Relaxed structures: F-43m InAs(110) on P42/mnm MnO2(110)

2 cells of InAs(110) on 3 of MnO2(110), with [001] along [1-10]; the film is strained by +1.8% and −0.2% in the plane and −0.7% along its normal. The learned potential PET-MAD placed the film on the substrate, for up to three pairs of terminations. DFT then relaxed up to 6 Å on each side of the interface, with the rest of the substrate held and the rest of the film rigid, and the same atoms of each slab alone.

The interface (22 As, 22 In, 42 Mn and 84 O atoms), relaxed in r2SCAN+rVV10:
170
Lattice="0 6.1953 0 -8.5874 0 0 0 0 57.6" pbc="T T F"
O -7.159 0.004 6.727
O -4.296 0.004 6.727
O -1.434 0.004 6.727
O -5.725 1.947 7.832
O -2.862 1.947 7.832
O 0 1.947 7.832
O -5.726 4.243 7.825
O -2.864 4.243 7.825
O -0.001 4.243 7.825
Mn -5.727 6.193 7.805
Mn -2.864 6.193 7.805
Mn -0.002 6.193 7.805
Mn -7.157 3.096 8.124
Mn -4.294 3.096 8.124
Mn -1.432 3.096 8.124
O -7.156 6.192 9.172
O -4.294 6.192 9.172
O -1.431 6.192 9.172
O -7.156 3.098 9.92
O -4.294 3.098 9.92
O -1.431 3.098 9.92
Mn -7.157 6.194 11.045
Mn -4.294 6.194 11.045
Mn -1.432 6.194 11.045
O -5.726 1.22 11.1
O -2.863 1.22 11.1
O -0.001 1.22 11.1
O -5.725 4.974 11.104
O -2.863 4.974 11.104
O 0 4.974 11.104
Mn -5.725 3.097 11.161
Mn -2.863 3.097 11.161
Mn 0 3.097 11.161
O -7.156 3.098 12.324
O -4.294 3.098 12.324
O -1.431 3.098 12.324
O -7.156 0 12.998
O -4.294 0 12.998
O -1.431 0 12.998
Mn -5.725 0 14.209
Mn -2.862 0 14.209
Mn 0 0 14.209
O -5.725 1.886 14.209
O -2.862 1.886 14.209
O 0 1.886 14.209
Mn -7.156 3.098 14.209
Mn -4.294 3.098 14.209
Mn -1.431 3.098 14.209
O -5.725 4.309 14.209
O -2.862 4.309 14.209
O 0 4.309 14.209
O -7.156 0 15.421
O -4.294 0 15.421
O -1.431 0 15.421
O -7.156 3.098 16.095
O -4.294 3.098 16.095
O -1.431 3.098 16.095
Mn -7.156 0 17.307
Mn -4.294 0 17.307
Mn -1.431 0 17.307
O -5.725 1.212 17.307
O -2.862 1.212 17.307
O 0 1.212 17.307
Mn -5.725 3.098 17.307
Mn -2.862 3.098 17.307
Mn 0 3.098 17.307
O -5.725 4.984 17.307
O -2.862 4.984 17.307
O 0 4.984 17.307
O -7.156 3.098 18.519
O -4.294 3.098 18.519
O -1.431 3.098 18.519
O -7.156 0 19.193
O -4.294 0 19.193
O -1.431 0 19.193
Mn -5.725 0 20.405
Mn -2.862 0 20.405
Mn 0 0 20.405
O -5.725 1.886 20.405
O -2.862 1.886 20.405
O 0 1.886 20.405
Mn -7.156 3.098 20.405
Mn -4.294 3.098 20.405
Mn -1.431 3.098 20.405
O -5.725 4.309 20.405
O -2.862 4.309 20.405
O 0 4.309 20.405
O -7.156 0 21.617
O -4.294 0 21.617
O -1.431 0 21.617
O -7.156 3.098 22.291
O -4.294 3.098 22.291
O -1.431 3.098 22.291
O -5.725 1.206 23.525
O -2.862 1.208 23.516
O -0.001 1.208 23.516
Mn -8.553 3.094 23.47
Mn -5.725 3.095 23.529
Mn -2.897 3.094 23.47
O -5.725 4.981 23.511
O -2.863 4.98 23.497
O 0 4.98 23.497
Mn -7.157 6.19 23.511
Mn -4.294 6.19 23.511
Mn -1.432 6.189 23.506
O -7.154 3.097 24.712
O -4.296 3.097 24.713
O -1.432 3.109 24.669
O -7.169 6.161 25.395
O -4.283 6.161 25.395
O -1.432 6.162 25.417
Mn -1.433 3.107 26.417
O -2.819 1.877 26.641
O -0.046 1.877 26.637
Mn -5.726 6.127 26.599
Mn -8.582 6.184 26.641
Mn -2.872 6.183 26.642
Mn -7.181 3.086 26.677
Mn -4.273 3.085 26.679
O -2.821 4.288 26.703
O -0.045 4.289 26.7
O -5.727 1.866 26.799
O -5.726 4.261 26.773
O -7.118 6.164 27.849
O -4.335 6.166 27.849
O -1.433 0.002 27.869
In -5.742 1.058 29.307
As -7.742 2.796 29.274
As -3.745 2.792 29.271
In -1.449 1.463 29.402
In -7.898 4.412 31.32
In -3.611 4.411 31.316
As -1.461 5.936 31.402
As -5.754 5.877 31.512
In -5.758 1.34 33.545
In -1.466 1.277 33.53
As -7.928 2.841 33.486
As -3.59 2.842 33.485
In -7.906 4.376 35.644
In -3.612 4.376 35.644
As -5.759 5.92 35.643
As -1.466 5.92 35.643
In -5.759 1.278 37.781
In -1.466 1.278 37.781
As -7.906 2.822 37.781
As -3.612 2.822 37.781
In -7.906 4.376 39.917
In -3.612 4.376 39.917
As -5.759 5.92 39.917
As -1.466 5.92 39.917
In -5.759 1.278 42.055
In -1.466 1.278 42.055
As -7.906 2.822 42.055
As -3.612 2.822 42.055
In -7.906 4.376 44.192
In -3.612 4.376 44.192
As -5.759 5.92 44.191
As -1.466 5.92 44.191
In -5.755 1.298 46.292
In -1.462 1.298 46.292
As -7.901 2.853 46.351
As -3.608 2.853 46.351
As -5.749 5.906 48.431
As -1.455 5.906 48.431
In -7.895 4.367 48.549
In -3.601 4.367 48.549
In -5.754 1.711 50.099
In -1.46 1.711 50.099
As -7.899 3.006 50.833
As -3.605 3.006 50.833

The strained slab of F-43m InAs(110) alone (22 As and 22 In atoms), relaxed in r2SCAN+rVV10:
44
Lattice="0 6.1953 0 -8.5874 0 0 0 0 35.84" pbc="T T F"
As -7.907 2.976 6.991
As -3.613 2.976 6.991
In -5.76 1.688 7.732
In -1.466 1.687 7.732
In -7.906 4.328 9.276
In -3.612 4.329 9.276
As -5.76 5.875 9.4
As -1.466 5.875 9.4
In -5.764 1.262 11.54
In -1.47 1.262 11.54
As -7.911 2.817 11.484
As -3.617 2.817 11.484
In -7.915 4.339 13.646
In -3.622 4.339 13.646
As -5.769 5.883 13.646
As -1.475 5.883 13.646
In -5.769 1.241 15.783
In -1.475 1.241 15.783
As -7.915 2.786 15.783
As -3.622 2.786 15.783
In -7.915 4.339 17.92
In -3.622 4.339 17.92
As -5.769 5.883 17.92
As -1.475 5.883 17.92
In -5.769 1.241 20.057
In -1.475 1.241 20.057
As -7.915 2.786 20.057
As -3.622 2.786 20.057
In -7.915 4.339 22.194
In -3.622 4.339 22.194
As -5.769 5.883 22.194
As -1.475 5.883 22.194
In -5.764 1.262 24.295
In -1.471 1.262 24.295
As -7.91 2.816 24.354
As -3.617 2.816 24.354
As -5.758 5.869 26.433
As -1.464 5.869 26.433
In -7.904 4.33 26.552
In -3.61 4.33 26.552
In -5.763 1.674 28.102
In -1.47 1.674 28.102
As -7.908 2.97 28.836
As -3.614 2.97 28.836
